Relaxed crystal structures

LiNiVO4 (P4122), relaxed in r2SCAN+rVV10:
{"group": "P4_122", "cell": {"a": 5.75, "c": 8.16}, "sites": [["Li", "4a", 0, 0.2385, 0], ["Ni", "4b", 0.5, 0.2423, 0], ["V", "4c", 0.2534, 0.2534, 0.375], ["O", "8d", 0.0075, 0.2561, 0.2572], ["O", "8d", 0.4979, 0.256, 0.2481]]}

CuNiVO4 (Cmcm), relaxed in r2SCAN+rVV10:
{"group": "Cmcm", "cell": {"a": 5.63, "b": 8.548, "c": 6.105}, "sites": [["Ni", "4a", 0, 0, 0], ["V", "4c", 0, 0.3525, 0.25], ["Cu", "4c", 0, 0.6561, 0.25], ["O", "8f", 0, 0.2346, 0.0264], ["O", "8g", 0.2553, 0.477, 0.25]]}

AgNiVO4 (R-3), relaxed in r2SCAN+rVV10:
{"group": "R-3", "cell": {"a": 4.953, "c": 25.997}, "sites": [["Ag", "6c", 0, 0, 0.2855], ["Ni", "6c", 0, 0, 0.1646], ["V", "6c", 0, 0, 0.5675], ["O", "6c", 0, 0, 0.6317], ["O", "18f", -0.0013, 0.3379, 0.1217]]}

AgNiVO4 (Pnma), relaxed in r2SCAN+rVV10:
{"group": "Pnma", "cell": {"a": 9.256, "b": 6.554, "c": 5.265}, "sites": [["Ni", "4a", 0, 0, 0], ["Ag", "4c", 0.3455, 0.25, 0.0077], ["V", "4c", 0.1764, 0.25, 0.4791], ["O", "4c", 0.1115, 0.25, 0.7933], ["O", "4c", 0.3675, 0.25, 0.4424], ["O", "8d", 0.1125, 0.0493, 0.3121]]}

FeAlVO4 (Imma), relaxed in r2SCAN+rVV10:
{"group": "Imma", "cell": {"a": 5.724, "b": 5.83, "c": 8.376}, "sites": [["V", "4a", 0, 0, 0], ["Al", "4d", 0.25, 0.25, 0.75], ["Fe", "4e", 0, 0.25, 0.3709], ["O", "8h", 0, -0.0315, 0.2449], ["O", "8i", 0.2399, 0.25, -0.023]]}

CuNiVO4 (Imma), relaxed in r2SCAN+rVV10:
{"group": "Imma", "cell": {"a": 5.752, "b": 5.979, "c": 8.203}, "sites": [["Ni", "4a", 0, 0, 0], ["Cu", "4d", 0.25, 0.25, 0.75], ["V", "4e", 0, 0.25, 0.3735], ["O", "8h", 0, 0.0164, 0.2516], ["O", "8i", 0.2456, 0.25, 0.0014]]}

LiCuNi2V2O8 (C2/m), relaxed in r2SCAN+rVV10:
{"group": "C2/m", "cell": {"a": 8.492, "b": 5.589, "c": 12.24, "beta": 90.01}, "sites": [["Ni", "2a", 0, 0, 0], ["Ni", "2c", 0, 0, 0.5], ["Ni", "4i", 0.0014, 0, 0.2512], ["V", "4i", 0.3523, 0, 0.1258], ["V", "4i", 0.6473, 0, 0.3757], ["Cu", "4i", 0.6589, 0, 0.1256], ["Li", "4i", 0.3374, 0, 0.3756], ["O", "4i", 0.2352, 0, 0.0137], ["O", "4i", 0.2376, 0, 0.2378], ["O", "4i", 0.7662, 0, 0.2644], ["O", "4i", 0.7638, 0, 0.4868], ["O", "8j", 0.4781, 0.256, 0.1256], ["O", "8j", 0.5191, 0.2471, 0.3755]]}

AgNiVO4 (P4122), relaxed in r2SCAN+rVV10:
{"group": "P4_122", "cell": {"a": 6.06, "c": 8.529}, "sites": [["Ag", "4a", 0, 0.2317, 0], ["Ni", "4b", 0.5, 0.2482, 0], ["V", "4c", 0.2704, 0.2704, 0.375], ["O", "8d", 0.0223, 0.2851, 0.281], ["O", "8d", 0.4894, 0.2788, 0.2391]]}

NaAgNi2V2O8 (P-1), relaxed in r2SCAN+rVV10:
{"group": "P-1", "cell": {"a": 4.945, "b": 8.586, "c": 9.143, "alpha": 108.84, "beta": 89.8, "gamma": 90.07}, "sites": [["Ag", "2i", 0.0087, 0.2917, 0.8593], ["Na", "2i", 0.4858, 0.7971, 0.8547], ["Ni", "2i", 0.0004, 0.167, 0.499], ["Ni", "2i", 0.4997, 0.6617, 0.4879], ["V", "2i", -0.0019, 0.573, 0.7019], ["V", "2i", 0.4993, 0.0653, 0.7], ["O", "2i", 0.0113, 0.6585, 0.8942], ["O", "2i", 0.4854, 0.1115, 0.8903], ["O", "2i", 0.8302, 0.2942, 0.3738], ["O", "2i", 0.3282, 0.7843, 0.3556], ["O", "2i", 0.8319, 0.9544, 0.3683], ["O", "2i", 0.3352, 0.445, 0.3606], ["O", "2i", 0.3418, 0.125, 0.3714], ["O", "2i", 0.8395, 0.6181, 0.3569]]}

NaAgNi2V2O8 (P-1), relaxed in r2SCAN+U+rVV10:
{"group": "P-1", "cell": {"a": 4.979, "b": 8.645, "c": 9.142, "alpha": 109.02, "beta": 89.77, "gamma": 90.07}, "sites": [["Ag", "2i", 0.0087, 0.2918, 0.8585], ["Na", "2i", 0.4849, 0.7972, 0.8534], ["Ni", "2i", 0.0004, 0.1665, 0.4982], ["Ni", "2i", 0.4997, 0.6614, 0.4866], ["V", "2i", -0.0022, 0.5738, 0.703], ["V", "2i", 0.4993, 0.0656, 0.7011], ["O", "2i", 0.0113, 0.6594, 0.8953], ["O", "2i", 0.4855, 0.1118, 0.8914], ["O", "2i", 0.8307, 0.2951, 0.3726], ["O", "2i", 0.3288, 0.7851, 0.3536], ["O", "2i", 0.8294, 0.9533, 0.3668], ["O", "2i", 0.3331, 0.4436, 0.3587], ["O", "2i", 0.3438, 0.1237, 0.3702], ["O", "2i", 0.8418, 0.6162, 0.3548]]}

NaAgNi2V2O8 (P21/m), relaxed in r2SCAN+rVV10:
{"group": "P2_1/m", "cell": {"a": 9.232, "b": 6.586, "c": 5.211, "beta": 90.78}, "sites": [["Ni", "2a", 0, 0, 0], ["Ni", "2d", 0.5, 0, 0.5], ["Ag", "2e", 0.3481, 0.25, 0.0047], ["Na", "2e", 0.8507, 0.25, 0.5076], ["V", "2e", 0.1793, 0.25, 0.4806], ["V", "2e", 0.6783, 0.25, 0.0228], ["O", "2e", 0.1099, 0.25, 0.7934], ["O", "2e", 0.6171, 0.25, 0.704], ["O", "2e", 0.3706, 0.25, 0.4397], ["O", "2e", 0.8678, 0.25, 0.0602], ["O", "4f", 0.1111, 0.0507, 0.3194], ["O", "4f", 0.6177, 0.0496, 0.1941]]}

NaAgNi2V2O8 (P21/m), relaxed in r2SCAN+rVV10:
{"group": "P2_1/m", "cell": {"a": 11.38, "b": 6.344, "c": 4.817, "beta": 91.27}, "sites": [["Ni", "2a", 0, 0, 0], ["Ni", "2d", 0.5, 0, 0.5], ["Ag", "2e", 0.2648, 0.25, 0.9434], ["Na", "2e", 0.7686, 0.25, 0.5212], ["V", "2e", 0.0723, 0.25, 0.4102], ["V", "2e", 0.5698, 0.25, 0.0922], ["O", "2e", 0.0648, 0.25, 0.7732], ["O", "2e", 0.5669, 0.25, 0.7297], ["O", "2e", 0.4343, 0.25, 0.2563], ["O", "2e", 0.9361, 0.25, 0.2361], ["O", "4f", 0.1381, 0.0306, 0.285], ["O", "4f", 0.6383, 0.0353, 0.2319]]}
